Relaxed surfaces of Y2RuRh (Fm-3m)

Miller indices refer to the conventional cell with roughly a = 6.8 Å. A slab's termination, or an adsorbate's site, needn't be the most stable one. Unless it was free, the lattice is the bulk crystal's, which may come from another functional.

A (110) slab (6 Rh, 6 Ru and 12 Y atoms), relaxed in r2SCAN:
24
Lattice="4.8103 0 0 0 6.8027 0 0 0 27.3256" pbc="T T F"
Y 2.405 1.695 7.632
Y 2.405 5.108 7.632
Ru 0 0 7.838
Rh 0 3.401 7.851
Rh 2.405 0 10.023
Ru 2.405 3.401 9.999
Y 0 1.696 10.07
Y 0 5.106 10.07
Ru 0 0 12.484
Y 2.405 1.703 12.456
Rh 0 3.401 12.48
Y 2.405 5.1 12.456
Rh 2.405 0 14.845
Ru 2.405 3.401 14.842
Y 0 1.698 14.869
Y 0 5.104 14.869
Ru 0 0 17.326
Y 2.405 1.705 17.256
Rh 0 3.401 17.303
Y 2.405 5.098 17.256
Rh 2.405 0 19.474
Ru 2.405 3.401 19.488
Y 0 1.707 19.693
Y 0 5.096 19.693

A (111) slab (8 Rh, 8 Ru and 16 Y atoms), relaxed in r2SCAN:
32
Lattice="4.8103 0 0 0 8.3316 0 0 0 31.0102" pbc="T T F"
Rh 0 2.798 8.125
Y 2.405 1.416 8.585
Y 0 5.531 8.594
Ru 0 0.018 9.64
Ru 2.405 4.17 9.624
Y 2.405 6.944 10.568
Y 0 2.781 10.708
Rh 0 5.573 11.518
Rh 2.405 1.375 11.572
Y 0 8.311 12.542
Y 2.405 4.193 12.56
Ru 2.405 6.94 13.526
Ru 0 2.783 13.587
Y 2.405 1.391 14.514
Y 0 5.554 14.527
Rh 2.405 4.168 15.517
Rh 0 8.33 15.493
Y 0 2.775 16.496
Y 2.405 6.943 16.483
Ru 2.405 1.383 17.423
Ru 0 5.557 17.484
Y 2.405 4.187 18.468
Y 0 8.304 18.45
Rh 0 2.791 19.439
Rh 2.405 6.925 19.492
Y 2.405 1.385 20.302
Y 0 5.554 20.442
Ru 2.405 4.147 21.37
Ru 0 8.327 21.387
Y 0 2.75 22.425
Y 2.405 6.966 22.416
Rh 2.405 1.368 22.885

A (331) slab (14 Rh, 14 Ru and 28 Y atoms), relaxed in r2SCAN:
56
Lattice="9.6205 0 0 2.4051 10.4837 0 0 0 26.2246" pbc="T T F"
Rh 4.809 2.924 8.038
Y 2.296 1.883 8.132
Y 7.321 1.881 8.137
Ru 4.808 0.165 8.641
Ru 9.614 0.141 8.663
Y 4.848 8.906 8.758
Y 9.58 8.897 8.761
Rh 2.384 7.19 9.387
Rh 7.226 7.218 9.354
Y 4.821 5.447 9.452
Y 9.607 5.426 9.462
Ru 2.398 3.855 10.032
Ru 7.221 3.865 10.047
Y 9.622 2.217 10.492
Y 4.808 2.185 10.555
Rh 2.396 0.558 10.747
Rh 7.223 0.559 10.75
Y 2.403 9.364 11.13
Y 7.215 9.357 11.14
Ru 4.811 7.696 11.441
Ru 9.617 7.686 11.448
Y 2.408 6.069 11.915
Y 7.212 6.075 11.919
Rh 4.811 4.468 12.325
Rh 9.62 4.461 12.291
Y 2.399 2.796 12.781
Y 7.222 2.798 12.783
Ru 4.81 1.092 13.145
Ru 9.62 1.115 13.08
Y 4.816 9.895 13.443
Y 9.614 9.893 13.441
Rh 2.404 8.223 13.899
Rh 7.216 8.23 13.934
Y 4.807 6.622 14.31
Y 9.624 6.616 14.306
Ru 2.404 4.995 14.783
Ru 7.219 5.005 14.777
Y 4.812 3.327 15.095
Y 9.621 3.334 15.084
Rh 2.414 1.649 15.478
Rh 7.208 1.648 15.475
Y 9.622 0.022 15.669
Y 7.214 10.474 15.732
Ru 4.818 8.836 16.192
Ru 9.615 8.826 16.178
Rh 4.832 5.501 16.838
Y 2.394 7.244 16.772
Y 7.229 7.265 16.763
Rh 9.61 5.472 16.871
Y 2.368 3.785 17.467
Y 7.256 3.794 17.464
Ru 9.622 2.042 17.583
Ru 4.817 2.066 17.561
Y 2.514 0.324 18.093
Y 7.11 0.326 18.088
Rh 2.406 9.766 18.187

A (211) slab (8 Rh, 8 Ru and 16 Y atoms), relaxed in r2SCAN:
32
Lattice="4.8103 0 0 0 11.7827 0 0 0 25.0202" pbc="T T F"
Y 0 2.78 7.712
Y 0 8.768 7.688
Rh 0 5.829 7.985
Ru 0 11.772 8.006
Y 2.405 5.017 8.952
Ru 2.405 7.954 9.006
Y 2.405 10.928 8.957
Rh 2.405 2.047 9.051
Ru 0 3.913 10.348
Rh 0 9.822 10.381
Y 0 0.96 10.527
Y 0 6.88 10.483
Y 2.405 8.887 11.743
Y 2.405 2.981 11.772
Rh 2.405 5.87 11.776
Ru 2.405 11.767 11.838
Rh 0 1.986 13.244
Y 0 4.874 13.248
Ru 0 7.871 13.182
Y 0 10.751 13.277
Y 2.405 0.975 14.537
Y 2.405 6.895 14.493
Rh 2.405 9.816 14.639
Ru 2.405 3.942 14.672
Rh 0 5.808 15.969
Ru 0 11.683 16.014
Y 0 2.839 16.068
Y 0 8.709 16.064
Rh 2.405 2.026 17.036
Ru 2.405 7.866 17.014
Y 2.405 5.075 17.308
Y 2.405 10.87 17.332
